Relaxed structures from a DFT study of the etch step (*O)2Si(OH)2 + H2O(g) + NH3(g) → (*O)Si(OH)3 + *OH + NH3(g) (H2O breaking the Si-O back bond, with NH3 as the proton's relay; once the site has reacted with 1 H2O) on α-cristobalite SiO2(101) with 4.9 single silanols per nm²

They can include metastable forms, forms that only their symmetry keeps from distorting, and reference structures, such as a clean host or a free molecule. Many lattices were held, and may come from another functional. Learned potentials proposed many of the starting structures, and made any amorphous part.

A slab (18 H, 65 O and 32 Si atoms), relaxed in r2SCAN+rVV10 with the first 40 atoms held:
115
Lattice="12.8567 0 0 -2.0524 12.6918 0 0 0 22.5" pbc="T T F"
H 7.08 2.814 6
H 3.353 5.987 6
H -0.375 9.16 6
H 8.755 12.333 6
H 1.73 0.184 6.474
H 10.859 3.357 6.474
H 7.132 6.53 6.474
H 3.405 9.703 6.474
O 5.86 1.102 7.332
O 2.133 4.275 7.332
O 11.262 7.448 7.332
O 7.535 10.621 7.332
Si 6.589 2.542 7.355
Si 2.862 5.715 7.355
Si -0.866 8.888 7.355
Si 8.264 12.061 7.355
Si 2.254 0.295 7.843
O 9.267 0.518 7.774
Si 11.383 3.467 7.843
O 5.539 3.691 7.774
Si 7.656 6.64 7.843
O 1.812 6.864 7.774
Si 3.929 9.813 7.843
O 10.941 10.037 7.774
O 0 2.816 7.898
O 9.129 5.989 7.898
O 5.402 9.162 7.898
O 1.675 12.335 7.898
Si 5.232 0.017 8.345
O 2.383 1.84 8.29
Si 1.505 3.19 8.345
O 11.512 5.013 8.29
Si 10.634 6.363 8.345
O 7.785 8.186 8.29
Si 6.907 9.536 8.345
O 4.058 11.358 8.29
O 7.806 2.577 8.414
O 4.078 5.75 8.414
O 0.351 8.923 8.414
O 9.481 12.096 8.414
Si 9.104 1.717 8.854
O 10.406 2.673 8.867
Si 5.378 4.892 8.853
O 6.68 5.847 8.865
Si 1.65 8.066 8.856
O 2.954 9.02 8.863
Si 10.783 11.239 8.855
O -0.773 12.196 8.863
O 5.276 0.659 9.824
O 1.511 3.85 9.815
O 10.636 7.014 9.821
O 6.951 10.164 9.825
O 8.894 1.118 10.349
O 5.191 4.31 10.351
O 1.449 7.509 10.358
O 10.613 10.677 10.36
H 5.283 11.921 11.035
O -0.032 2.27 11.237
Si 0.8 3.659 11.245
Si 6.219 9.928 11.244
Si 4.547 0.516 11.255
O 9.038 5.503 11.261
Si 9.923 6.861 11.257
O 5.48 8.49 11.273
O 1.764 11.768 11.303
O 3.454 1.7 11.46
O -0.189 4.899 11.543
O 5.093 11.077 11.465
O 8.973 8.129 11.555
Si 9.347 1.461 11.878
Si 5.622 4.524 11.897
Si 1.896 7.749 11.9
Si 11.053 10.962 11.896
O 9.522 3.055 12.074
O 10.794 0.826 12.196
O 7.093 3.924 12.204
O 3.36 7.126 12.161
O -0.331 10.385 12.205
O -1.718 12.543 12.208
O 5.713 6.08 12.29
O 2.014 9.317 12.26
O 5.662 0.742 12.385
Si 12.349 1.214 12.381
O 1.956 3.672 12.384
Si 8.641 4.377 12.361
O 11.074 6.834 12.397
Si 4.912 7.477 12.413
O 7.352 10.036 12.397
Si 1.232 10.719 12.426
Si 3.256 2.755 12.681
Si -0.445 5.982 12.725
Si 8.706 9.214 12.734
O 4.569 3.704 12.826
O 0.816 6.988 12.839
O 9.97 10.219 12.844
O 8.249 0.813 12.856
Si 6.788 0.64 13.547
O -0.238 1.885 13.841
O 8.912 4.947 13.857
O 5.112 8.148 13.875
H 4.987 11.154 13.882
O 1.486 11.381 13.893
O 2.894 1.982 14.066
O -0.798 5.217 14.119
O 8.367 8.472 14.141
H 0.673 1.817 14.164
H 9.832 4.926 14.162
H 6.016 8.208 14.213
H 2.393 11.344 14.233
H 3.313 1.135 14.261
H -0.381 4.364 14.29
O 4.591 11.912 14.325
H 6.217 2.631 14.365
H 8.899 7.717 14.409
O 6.493 1.761 14.67

A slab (18 H, 65 O and 32 Si atoms), relaxed in r2SCAN+rVV10 with the first 40 atoms held:
115
Lattice="12.8567 0 0 -2.0524 12.6918 0 0 0 22.5" pbc="T T F"
H 7.08 2.814 6
H 3.353 5.987 6
H -0.375 9.16 6
H 8.755 12.333 6
H 1.73 0.184 6.474
H 10.859 3.357 6.474
H 7.132 6.53 6.474
H 3.405 9.703 6.474
O 5.86 1.102 7.332
O 2.133 4.275 7.332
O 11.262 7.448 7.332
O 7.535 10.621 7.332
Si 6.589 2.542 7.355
Si 2.862 5.715 7.355
Si -0.866 8.888 7.355
Si 8.264 12.061 7.355
Si 2.254 0.295 7.843
O 9.267 0.518 7.774
Si 11.383 3.467 7.843
O 5.539 3.691 7.774
Si 7.656 6.64 7.843
O 1.812 6.864 7.774
Si 3.929 9.813 7.843
O 10.941 10.037 7.774
O 0 2.816 7.898
O 9.129 5.989 7.898
O 5.402 9.162 7.898
O 1.675 12.335 7.898
Si 5.232 0.017 8.345
O 2.383 1.84 8.29
Si 1.505 3.19 8.345
O 11.512 5.013 8.29
Si 10.634 6.363 8.345
O 7.785 8.186 8.29
Si 6.907 9.536 8.345
O 4.058 11.358 8.29
O 7.806 2.577 8.414
O 4.078 5.75 8.414
O 0.351 8.923 8.414
O 9.481 12.096 8.414
Si 9.104 1.716 8.858
O 10.405 2.675 8.862
Si 5.379 4.891 8.854
O 6.68 5.846 8.865
Si 1.648 8.064 8.855
O 2.955 9.026 8.876
Si 10.783 11.24 8.854
O -0.77 12.194 8.865
O 5.257 0.673 9.815
O 1.525 3.843 9.817
O 10.641 7.002 9.828
O 6.906 10.16 9.83
O 8.91 1.131 10.35
O 5.189 4.305 10.351
O 1.442 7.503 10.355
O 10.619 10.678 10.36
O 0.002 2.221 11.218
Si 0.822 3.617 11.245
O 5.629 8.315 11.218
Si 4.596 0.487 11.268
O 9.086 5.455 11.28
Si 9.955 6.823 11.274
Si 6.244 9.82 11.261
H 4.181 10.67 11.257
O 1.943 11.669 11.325
O 3.423 1.582 11.512
O -0.175 4.846 11.558
O 8.999 8.083 11.588
O 5.048 10.86 11.639
Si 9.372 1.413 11.879
Si 5.644 4.443 11.899
Si 1.93 7.694 11.89
Si -1.767 10.944 11.89
O 9.565 3.005 12.123
O 3.408 7.079 12.077
O -0.276 10.374 12.148
O 10.826 0.771 12.163
O 7.126 3.848 12.155
O -1.676 12.516 12.237
O 2.059 9.258 12.282
O 5.713 0.77 12.374
Si 12.369 1.18 12.371
O 1.981 3.62 12.38
Si 8.664 4.32 12.365
O 5.728 5.975 12.378
O 11.122 6.804 12.4
Si 4.961 7.391 12.385
O 7.393 10.015 12.379
Si 1.282 10.668 12.434
Si 3.261 2.684 12.7
Si -0.411 5.933 12.737
Si 8.743 9.194 12.744
O 4.598 3.599 12.809
O 0.87 6.922 12.839
O 10.024 10.181 12.842
O 8.303 0.754 12.88
Si 6.831 0.584 13.535
H 4.893 11.088 13.74
O -0.24 1.88 13.824
O 5.1 8.142 13.814
O 8.874 4.903 13.868
O 1.496 11.329 13.903
O 2.885 1.963 14.109
O -0.754 5.178 14.137
H 0.663 1.801 14.168
H 9.778 4.867 14.21
H 5.985 8.221 14.194
O 8.391 8.486 14.165
H 2.409 11.343 14.237
H 3.322 1.136 14.344
H -0.389 4.295 14.272
O 4.57 11.835 14.263
H 6.327 2.561 14.433
H 8.915 7.732 14.449
O 6.548 1.665 14.704

A slab (18 H, 65 O and 32 Si atoms), relaxed in r2SCAN+rVV10 with the first 40 atoms held:
115
Lattice="12.8567 0 0 -2.0524 12.6918 0 0 0 22.5" pbc="T T F"
H 7.08 2.814 6
H 3.353 5.987 6
H -0.375 9.16 6
H 8.755 12.333 6
H 1.73 0.184 6.474
H 10.859 3.357 6.474
H 7.132 6.53 6.474
H 3.405 9.703 6.474
O 5.86 1.102 7.332
O 2.133 4.275 7.332
O 11.262 7.448 7.332
O 7.535 10.621 7.332
Si 6.589 2.542 7.355
Si 2.862 5.715 7.355
Si -0.866 8.888 7.355
Si 8.264 12.061 7.355
Si 2.254 0.295 7.843
O 9.267 0.518 7.774
Si 11.383 3.467 7.843
O 5.539 3.691 7.774
Si 7.656 6.64 7.843
O 1.812 6.864 7.774
Si 3.929 9.813 7.843
O 10.941 10.037 7.774
O 0 2.816 7.898
O 9.129 5.989 7.898
O 5.402 9.162 7.898
O 1.675 12.335 7.898
Si 5.232 0.017 8.345
O 2.383 1.84 8.29
Si 1.505 3.19 8.345
O 11.512 5.013 8.29
Si 10.634 6.363 8.345
O 7.785 8.186 8.29
Si 6.907 9.536 8.345
O 4.058 11.358 8.29
O 7.806 2.577 8.414
O 4.078 5.75 8.414
O 0.351 8.923 8.414
O 9.481 12.096 8.414
Si 5.381 4.895 8.847
Si 9.102 1.716 8.858
O 10.406 2.669 8.868
O 6.68 5.853 8.861
Si 1.65 8.064 8.852
O 2.952 9.022 8.862
Si 10.782 11.237 8.855
O -0.773 12.195 8.863
O 5.249 0.643 9.836
O 1.509 3.829 9.827
O 10.647 7.033 9.812
O 6.967 10.18 9.817
O 5.215 4.311 10.339
O 1.458 7.472 10.341
O 8.877 1.124 10.36
O 10.603 10.668 10.356
H 5.324 11.984 10.929
O 9.071 5.512 11.247
Si 9.938 6.878 11.248
Si 6.221 9.982 11.231
Si 4.53 0.548 11.282
O -0.061 2.268 11.252
Si 0.791 3.646 11.257
O 5.424 8.578 11.257
O 5.148 11.183 11.438
O 1.724 11.816 11.381
O 3.485 1.771 11.491
O -0.186 4.902 11.541
O 8.972 8.134 11.546
Si 9.344 1.478 11.885
Si 5.657 4.586 11.873
Si 1.913 7.741 11.874
Si 11.047 10.947 11.893
O 9.541 3.069 12.065
O 10.778 0.813 12.196
O 7.116 3.964 12.184
O 5.783 6.159 12.195
O 3.377 7.124 12.155
O 2.025 9.32 12.169
O -0.345 10.352 12.196
O -1.725 12.529 12.196
O 5.669 0.755 12.393
Si 12.336 1.194 12.382
O 1.916 3.637 12.423
Si 8.662 4.395 12.351
O 11.091 6.859 12.386
Si 4.925 7.514 12.382
O 7.345 10.044 12.396
Si 1.216 10.692 12.44
Si 3.301 2.844 12.706
Si -0.432 5.998 12.712
Si 8.696 9.212 12.729
O 4.549 3.865 12.795
O 0.837 6.993 12.829
O 9.957 10.218 12.846
O 8.254 0.88 12.911
Si 6.784 0.605 13.538
O 8.955 4.969 13.845
H 5.023 11.103 13.818
O -0.261 1.838 13.858
O 5.139 8.153 13.857
O 1.441 11.207 13.957
O 3.091 2.114 14.141
H 9.888 4.977 14.112
O -0.796 5.243 14.112
O 8.35 8.457 14.129
H 0.625 1.711 14.222
H 6.049 8.206 14.18
H -0.345 4.413 14.304
H 2.354 11.277 14.269
O 4.642 11.854 14.286
H 8.842 7.662 14.356
O 6.345 1.719 14.642
H 3.896 1.867 14.612
H 6.87 1.799 15.442

A slab (18 H, 65 O and 32 Si atoms), relaxed in r2SCAN+rVV10 with the first 40 atoms held:
115
Lattice="12.8567 0 0 -2.0524 12.6918 0 0 0 25" pbc="T T F"
H 7.08 2.814 6
H 3.353 5.987 6
H -0.375 9.16 6
H 8.755 12.333 6
H 1.73 0.184 6.474
H 10.859 3.357 6.474
H 7.132 6.53 6.474
H 3.405 9.703 6.474
O 5.86 1.102 7.332
O 2.133 4.275 7.332
O 11.262 7.448 7.332
O 7.535 10.621 7.332
Si 6.589 2.542 7.355
Si 2.862 5.715 7.355
Si -0.866 8.888 7.355
Si 8.264 12.061 7.355
Si 2.254 0.295 7.843
O 9.267 0.518 7.774
Si 11.383 3.467 7.843
O 5.539 3.691 7.774
Si 7.656 6.64 7.843
O 1.812 6.864 7.774
Si 3.929 9.813 7.843
O 10.941 10.037 7.774
O 0 2.816 7.898
O 9.129 5.989 7.898
O 5.402 9.162 7.898
O 1.675 12.335 7.898
Si 5.232 0.017 8.345
O 2.383 1.84 8.29
Si 1.505 3.19 8.345
O 11.512 5.013 8.29
Si 10.634 6.363 8.345
O 7.785 8.186 8.29
Si 6.907 9.536 8.345
O 4.058 11.358 8.29
O 7.806 2.577 8.414
O 4.078 5.75 8.414
O 0.351 8.923 8.414
O 9.481 12.096 8.414
Si 9.104 1.717 8.854
O 10.406 2.672 8.866
Si 5.379 4.893 8.852
O 6.68 5.848 8.865
Si 1.651 8.067 8.855
O 2.955 9.02 8.864
Si 10.783 11.239 8.855
O -0.772 12.196 8.863
O 5.275 0.658 9.825
O 1.511 3.85 9.815
O 10.635 7.015 9.821
O 6.951 10.165 9.825
O 8.893 1.118 10.349
O 5.191 4.308 10.35
O 1.449 7.51 10.357
O 10.611 10.676 10.359
H 5.278 11.919 11.023
O -0.033 2.269 11.235
Si 0.798 3.659 11.244
Si 6.22 9.93 11.243
Si 4.545 0.516 11.256
O 9.037 5.504 11.261
Si 9.921 6.862 11.257
O 5.48 8.492 11.271
O 1.761 11.768 11.304
O 3.452 1.701 11.46
O -0.191 4.9 11.539
O 5.094 11.079 11.463
O 8.972 8.13 11.556
Si 9.346 1.463 11.878
Si 5.62 4.524 11.896
Si 1.896 7.75 11.899
Si 11.05 10.962 11.896
O 9.519 3.056 12.076
O 10.792 0.827 12.196
O 7.092 3.925 12.208
O 3.36 7.128 12.159
O -0.334 10.384 12.204
O -1.721 12.542 12.207
O 5.711 6.081 12.287
O 2.012 9.318 12.258
O 5.659 0.741 12.387
Si 12.346 1.214 12.38
O 1.954 3.673 12.382
Si 8.639 4.379 12.362
O 11.073 6.834 12.396
Si 4.912 7.479 12.411
O 7.351 10.038 12.397
Si 1.229 10.719 12.426
Si 3.254 2.757 12.68
Si -0.446 5.981 12.722
Si 8.703 9.214 12.737
O 4.566 3.707 12.823
O 0.815 6.988 12.836
O 9.967 10.218 12.844
O 8.246 0.816 12.855
Si 6.788 0.636 13.547
O -0.239 1.885 13.84
O 8.909 4.953 13.857
O 5.113 8.151 13.872
H 4.987 11.149 13.874
O 1.484 11.379 13.894
O 2.89 1.988 14.068
O -0.8 5.217 14.117
O 8.358 8.472 14.143
H 0.675 1.821 14.159
H 9.83 4.939 14.159
H 6.018 8.216 14.206
H 2.391 11.341 14.234
H 3.318 1.147 14.271
H -0.384 4.364 14.289
O 4.594 11.906 14.322
H 6.231 2.628 14.372
H 8.885 7.714 14.414
O 6.491 1.752 14.675

A slab (23 H, 1 N, 66 O and 32 Si atoms), relaxed in r2SCAN+rVV10 with the first 40 atoms held:
122
Lattice="12.8567 0 0 -2.0524 12.6918 0 0 0 25" pbc="T T F"
H 7.08 2.814 6
H 3.353 5.987 6
H -0.375 9.16 6
H 8.755 12.333 6
H 1.73 0.184 6.474
H 10.859 3.357 6.474
H 7.132 6.53 6.474
H 3.405 9.703 6.474
O 5.86 1.102 7.332
O 2.133 4.275 7.332
O 11.262 7.448 7.332
O 7.535 10.621 7.332
Si 6.589 2.542 7.355
Si 2.862 5.715 7.355
Si -0.866 8.888 7.355
Si 8.264 12.061 7.355
Si 2.254 0.295 7.843
O 9.267 0.518 7.774
Si 11.383 3.467 7.843
O 5.539 3.691 7.774
Si 7.656 6.64 7.843
O 1.812 6.864 7.774
Si 3.929 9.813 7.843
O 10.941 10.037 7.774
O 0 2.816 7.898
O 9.129 5.989 7.898
O 5.402 9.162 7.898
O 1.675 12.335 7.898
Si 5.232 0.017 8.345
O 2.383 1.84 8.29
Si 1.505 3.19 8.345
O 11.512 5.013 8.29
Si 10.634 6.363 8.345
O 7.785 8.186 8.29
Si 6.907 9.536 8.345
O 4.058 11.358 8.29
O 7.806 2.577 8.414
O 4.078 5.75 8.414
O 0.351 8.923 8.414
O 9.481 12.096 8.414
Si 9.097 1.715 8.842
Si 10.782 11.241 8.848
O 10.405 2.669 8.868
Si 5.373 4.889 8.854
O 6.684 5.838 8.869
Si 1.653 8.068 8.863
O 2.96 9.016 8.862
O -0.774 12.198 8.866
O 5.298 0.668 9.817
O 1.508 3.843 9.818
O 10.65 6.959 9.847
O 6.984 10.17 9.825
O 8.844 1.073 10.298
O 5.129 4.316 10.347
O 1.469 7.557 10.387
O 10.612 10.68 10.357
Si 4.752 0.464 11.321
O 0.025 2.282 11.328
Si 0.869 3.663 11.281
Si 10.049 6.812 11.332
O 5.71 8.372 11.265
Si 6.316 9.867 11.259
O 1.981 11.706 11.373
O 9.193 5.453 11.473
H 5.275 11.837 11.514
O 3.601 1.589 11.593
O -0.109 4.897 11.619
O 9.094 8.084 11.623
O 5.109 10.885 11.585
Si 9.352 1.329 11.809
Si 5.675 4.452 11.865
Si 2.005 7.763 11.912
Si -1.704 10.964 11.858
O 10.838 0.666 11.976
O 7.152 3.813 11.955
O 9.577 2.916 12.052
O 3.486 7.138 12.054
O -0.235 10.364 12.084
O -1.623 12.54 12.202
O 5.988 0.654 12.328
Si 12.332 1.146 12.328
O 5.81 5.99 12.326
O 2.068 3.63 12.361
Si 8.664 4.211 12.358
O 11.236 6.865 12.428
Si 5.037 7.406 12.388
O 2.084 9.301 12.376
O 7.485 10.034 12.387
Si 1.309 10.718 12.469
Si 3.353 2.717 12.722
Si 8.831 9.21 12.74
Si -0.295 5.998 12.799
O 8.406 0.581 12.855
O 4.659 3.664 12.858
O 0.999 6.947 12.885
O 10.07 10.258 12.864
H 5.344 11.11 13.663
Si 6.769 0.544 13.809
O 12.291 1.655 13.885
O 8.814 4.617 13.933
O 5.184 8.082 13.855
O 1.327 11.43 13.921
H 7.339 12.637 13.867
H 2.873 1.037 14.101
H 8.669 11.581 14.145
O 3.023 1.994 14.153
H 0.207 2.115 14.233
O -0.506 5.294 14.246
H 6.073 8.15 14.222
O 8.511 8.58 14.212
H 2.141 11.878 14.268
H 11.473 4.927 14.4
O 5.162 11.737 14.374
H 8.469 3.901 14.49
O 7.376 1.917 14.582
H 9.125 7.932 14.568
N 8.043 12.248 14.599
H 4.773 1.275 14.735
O 5.324 0.483 14.76
H 10.659 0.323 14.968
H 6.782 2.135 15.308
H 7.492 11.789 15.321

A slab (23 H, 1 N, 66 O and 32 Si atoms), relaxed in r2SCAN+rVV10 with the first 40 atoms held:
122
Lattice="12.8567 0 0 -2.0524 12.6918 0 0 0 25" pbc="T T F"
H 7.08 2.814 6
H 3.353 5.987 6
H -0.375 9.16 6
H 8.755 12.333 6
H 1.73 0.184 6.474
H 10.859 3.357 6.474
H 7.132 6.53 6.474
H 3.405 9.703 6.474
O 5.86 1.102 7.332
O 2.133 4.275 7.332
O 11.262 7.448 7.332
O 7.535 10.621 7.332
Si 6.589 2.542 7.355
Si 2.862 5.715 7.355
Si -0.866 8.888 7.355
Si 8.264 12.061 7.355
Si 2.254 0.295 7.843
O 9.267 0.518 7.774
Si 11.383 3.467 7.843
O 5.539 3.691 7.774
Si 7.656 6.64 7.843
O 1.812 6.864 7.774
Si 3.929 9.813 7.843
O 10.941 10.037 7.774
O 0 2.816 7.898
O 9.129 5.989 7.898
O 5.402 9.162 7.898
O 1.675 12.335 7.898
Si 5.232 0.017 8.345
O 2.383 1.84 8.29
Si 1.505 3.19 8.345
O 11.512 5.013 8.29
Si 10.634 6.363 8.345
O 7.785 8.186 8.29
Si 6.907 9.536 8.345
O 4.058 11.358 8.29
O 7.806 2.577 8.414
O 4.078 5.75 8.414
O 0.351 8.923 8.414
O 9.481 12.096 8.414
Si 9.107 1.72 8.843
Si 5.376 4.892 8.849
Si 10.776 11.24 8.846
O 10.408 2.679 8.867
O 6.684 5.842 8.868
Si 1.651 8.062 8.856
O 2.953 9.02 8.865
O -0.772 12.191 8.868
O 1.555 3.906 9.78
O 10.657 6.973 9.842
O 6.949 10.165 9.828
O 5.227 0.587 9.875
O 8.918 1.125 10.326
O 5.177 4.293 10.338
O 1.469 7.466 10.348
O 10.533 10.678 10.337
O 0.255 2.167 11.202
Si 0.917 3.641 11.222
O 5.582 8.419 11.234
Si 10.044 6.744 11.311
Si 6.287 9.875 11.272
Si 4.601 0.436 11.364
O 9.271 5.324 11.355
O 1.814 11.699 11.507
O 3.52 1.643 11.602
O -0.176 4.775 11.57
O 9.033 7.949 11.664
O 5.183 10.989 11.663
Si 9.529 1.276 11.814
Si 5.73 4.461 11.849
Si -1.727 10.84 11.831
O 11.047 0.726 11.913
Si 1.998 7.649 11.872
O -0.291 10.123 11.899
H 5.584 11.863 11.89
O 7.195 3.8 12.005
O 3.475 7.02 12.048
O 9.609 2.845 12.233
O -1.519 12.397 12.242
Si 12.566 1.089 12.281
O 2.096 3.754 12.319
O 5.868 6.013 12.258
O 2.089 9.201 12.28
Si 8.721 4.184 12.356
O 11.218 6.777 12.426
Si 5.014 7.388 12.354
O 7.472 9.937 12.38
Si 1.182 10.534 12.449
O 5.732 0.63 12.511
Si 3.353 2.819 12.705
Si -0.324 5.885 12.748
O 8.606 0.366 12.758
O 4.706 3.686 12.841
O 0.982 6.82 12.832
Si 8.806 9.121 12.755
O 10.078 10.118 12.835
H 4.75 11.035 13.504
H 7.005 12.65 13.599
O -0.051 1.714 13.782
O 5.156 8.036 13.833
H -0.351 2.621 13.933
O 8.902 4.796 13.87
O 1.019 10.969 13.983
Si 6.027 0.331 14.089
O 3.005 2.213 14.191
O -0.569 5.097 14.159
H 6.049 8.157 14.177
O 8.473 8.507 14.233
H 2.068 1.977 14.297
O 4.638 11.564 14.313
H 11.361 5.081 14.426
H 1.632 11.596 14.419
H 8.498 4.26 14.561
H 9.065 7.831 14.575
O 6.927 1.543 14.735
H 3.998 1.008 14.796
H 8.325 11.319 14.83
O 4.627 0.266 14.94
N 7.553 11.971 14.919
H 6.719 11.449 15.18
H 6.481 1.932 15.493
H 7.771 12.609 15.675

A slab (23 H, 1 N, 66 O and 32 Si atoms), relaxed in r2SCAN+rVV10 with the first 40 atoms held:
122
Lattice="12.8567 0 0 -2.0524 12.6918 0 0 0 25" pbc="T T F"
H 7.08 2.814 6
H 3.353 5.987 6
H -0.375 9.16 6
H 8.755 12.333 6
H 1.73 0.184 6.474
H 10.859 3.357 6.474
H 7.132 6.53 6.474
H 3.405 9.703 6.474
O 5.86 1.102 7.332
O 2.133 4.275 7.332
O 11.262 7.448 7.332
O 7.535 10.621 7.332
Si 6.589 2.542 7.355
Si 2.862 5.715 7.355
Si -0.866 8.888 7.355
Si 8.264 12.061 7.355
Si 2.254 0.295 7.843
O 9.267 0.518 7.774
Si 11.383 3.467 7.843
O 5.539 3.691 7.774
Si 7.656 6.64 7.843
O 1.812 6.864 7.774
Si 3.929 9.813 7.843
O 10.941 10.037 7.774
O 0 2.816 7.898
O 9.129 5.989 7.898
O 5.402 9.162 7.898
O 1.675 12.335 7.898
Si 5.232 0.017 8.345
O 2.383 1.84 8.29
Si 1.505 3.19 8.345
O 11.512 5.013 8.29
Si 10.634 6.363 8.345
O 7.785 8.186 8.29
Si 6.907 9.536 8.345
O 4.058 11.358 8.29
O 7.806 2.577 8.414
O 4.078 5.75 8.414
O 0.351 8.923 8.414
O 9.481 12.096 8.414
Si 9.107 1.72 8.843
Si 5.376 4.892 8.848
Si 10.776 11.24 8.846
O 10.408 2.68 8.867
O 6.684 5.841 8.869
Si 1.651 8.062 8.856
O 2.953 9.02 8.865
O -0.772 12.19 8.868
O 1.554 3.905 9.781
O 10.659 6.973 9.842
O 6.951 10.161 9.83
O 5.226 0.585 9.876
O 8.921 1.127 10.326
O 5.174 4.292 10.337
O 1.468 7.467 10.348
O 10.53 10.679 10.337
O 0.247 2.169 11.202
Si 0.913 3.642 11.222
O 5.577 8.422 11.24
Si 10.042 6.747 11.31
Si 6.286 9.876 11.273
Si 4.598 0.437 11.364
O 9.265 5.329 11.353
O 1.811 11.7 11.509
O 3.515 1.643 11.596
O -0.178 4.777 11.568
O 9.034 7.956 11.657
O 5.186 10.996 11.66
Si 9.524 1.282 11.816
Si 5.725 4.46 11.848
Si -1.731 10.842 11.831
O 11.041 0.729 11.926
Si 1.994 7.65 11.873
O -0.296 10.123 11.899
H 5.589 11.868 11.89
O 7.191 3.8 12.004
O 3.471 7.021 12.051
O 9.606 2.851 12.234
O -1.523 12.399 12.24
Si 12.563 1.091 12.284
O 2.091 3.752 12.32
O 5.863 6.012 12.257
O 2.085 9.202 12.281
Si 8.716 4.189 12.355
O 11.213 6.777 12.429
Si 5.01 7.387 12.357
O 7.468 9.938 12.386
O 5.723 0.635 12.515
Si 1.177 10.535 12.45
Si 3.349 2.817 12.703
Si -0.328 5.886 12.748
O 8.594 0.373 12.755
O 4.702 3.684 12.839
O 0.977 6.822 12.832
Si 8.803 9.12 12.756
O 10.073 10.123 12.838
H 4.738 11.033 13.483
H 6.992 12.656 13.597
O -0.046 1.714 13.784
O 5.154 8.028 13.839
H -0.35 2.62 13.94
O 8.892 4.806 13.868
O 1.01 10.97 13.984
Si 6.02 0.322 14.09
O 3.001 2.206 14.186
O -0.569 5.095 14.159
H 6.048 8.143 14.183
O 8.475 8.491 14.227
H 2.064 1.972 14.291
O 4.627 11.551 14.3
H 11.366 5.093 14.441
H 1.625 11.594 14.422
H 8.477 4.278 14.558
H 9.055 7.796 14.55
O 6.925 1.526 14.747
H 3.992 1 14.794
H 8.422 11.449 14.825
O 4.62 0.258 14.942
N 7.555 11.972 14.9
H 6.799 11.322 15.097
H 6.478 1.91 15.507
H 7.633 12.598 15.693

A slab (23 H, 1 N, 66 O and 32 Si atoms), relaxed in r2SCAN+rVV10 with the first 40 atoms held:
122
Lattice="12.8567 0 0 -2.0524 12.6918 0 0 0 25" pbc="T T F"
H 7.08 2.814 6
H 3.353 5.987 6
H -0.375 9.16 6
H 8.755 12.333 6
H 1.73 0.184 6.474
H 10.859 3.357 6.474
H 7.132 6.53 6.474
H 3.405 9.703 6.474
O 5.86 1.102 7.332
O 2.133 4.275 7.332
O 11.262 7.448 7.332
O 7.535 10.621 7.332
Si 6.589 2.542 7.355
Si 2.862 5.715 7.355
Si -0.866 8.888 7.355
Si 8.264 12.061 7.355
Si 2.254 0.295 7.843
O 9.267 0.518 7.774
Si 11.383 3.467 7.843
O 5.539 3.691 7.774
Si 7.656 6.64 7.843
O 1.812 6.864 7.774
Si 3.929 9.813 7.843
O 10.941 10.037 7.774
O 0 2.816 7.898
O 9.129 5.989 7.898
O 5.402 9.162 7.898
O 1.675 12.335 7.898
Si 5.232 0.017 8.345
O 2.383 1.84 8.29
Si 1.505 3.19 8.345
O 11.512 5.013 8.29
Si 10.634 6.363 8.345
O 7.785 8.186 8.29
Si 6.907 9.536 8.345
O 4.058 11.358 8.29
O 7.806 2.577 8.414
O 4.078 5.75 8.414
O 0.351 8.923 8.414
O 9.481 12.096 8.414
Si 5.378 4.892 8.849
Si 1.647 8.068 8.846
Si 9.1 1.715 8.853
O 10.406 2.666 8.869
O 6.678 5.85 8.867
O 2.959 9.013 8.866
Si 10.787 11.24 8.853
O -0.773 12.201 8.861
O 5.32 0.687 9.81
O 1.503 3.84 9.823
O 10.636 7.02 9.819
O 6.962 10.115 9.841
O 8.863 1.096 10.338
O 5.185 4.308 10.345
O 1.399 7.514 10.34
O 10.66 10.675 10.361
H 5.381 11.954 10.929
Si 4.627 0.522 11.254
O 0.021 2.29 11.333
Si 0.854 3.676 11.29
O 9.124 5.492 11.315
Si 9.987 6.861 11.285
Si 6.303 9.997 11.312
O 1.895 11.751 11.277
O 5.185 11.159 11.442
O 3.501 1.672 11.473
O 5.559 8.577 11.532
O -0.119 4.92 11.614
O 9.023 8.114 11.619
Si 1.947 7.737 11.844
Si 9.38 1.401 11.854
Si 5.678 4.498 11.873
Si -1.69 10.968 11.878
O 3.404 7.045 11.953
O 10.834 0.737 12.07
O 9.559 2.988 12.082
O 7.157 3.901 12.112
O 2.134 9.294 12.219
O -0.207 10.399 12.158
O -1.629 12.549 12.191
O 5.757 6.055 12.294
O 5.734 0.79 12.384
Si 12.358 1.168 12.38
O 2.05 3.677 12.386
Si 8.706 4.338 12.372
O 11.172 6.872 12.383
Si 4.901 7.414 12.421
O 7.512 10.146 12.378
Si 1.361 10.704 12.398
Si 3.326 2.734 12.691
Si 8.818 9.261 12.747
O 4.653 3.677 12.834
Si -0.357 6.03 12.779
O 8.348 0.726 12.89
O 0.926 7.012 12.864
O 10.12 10.213 12.85
Si 6.856 0.648 13.542
O 12.412 1.728 13.908
O 9.023 4.877 13.858
O 1.631 11.361 13.862
O 4.909 7.937 13.973
O 3.007 1.97 14.088
H 2.565 11.415 14.14
H 3.282 1.05 14.192
H 6.227 2.68 14.208
O -0.565 5.357 14.236
O 8.488 8.625 14.207
H 0.421 1.985 14.252
H 11.39 5.055 14.401
O 4.51 11.987 14.352
H 9.246 4.139 14.534
H 8.948 7.826 14.481
O 6.698 1.916 14.559
H 4.542 7.34 14.632
H 5.201 11.338 14.667
H 5.682 9.32 14.815
H 10.443 2.328 15.031
H 7.012 9.995 15.105
O 6.065 10.103 15.253
H 8.827 2.267 15.375
N 9.664 2.844 15.434
H 9.869 2.982 16.418
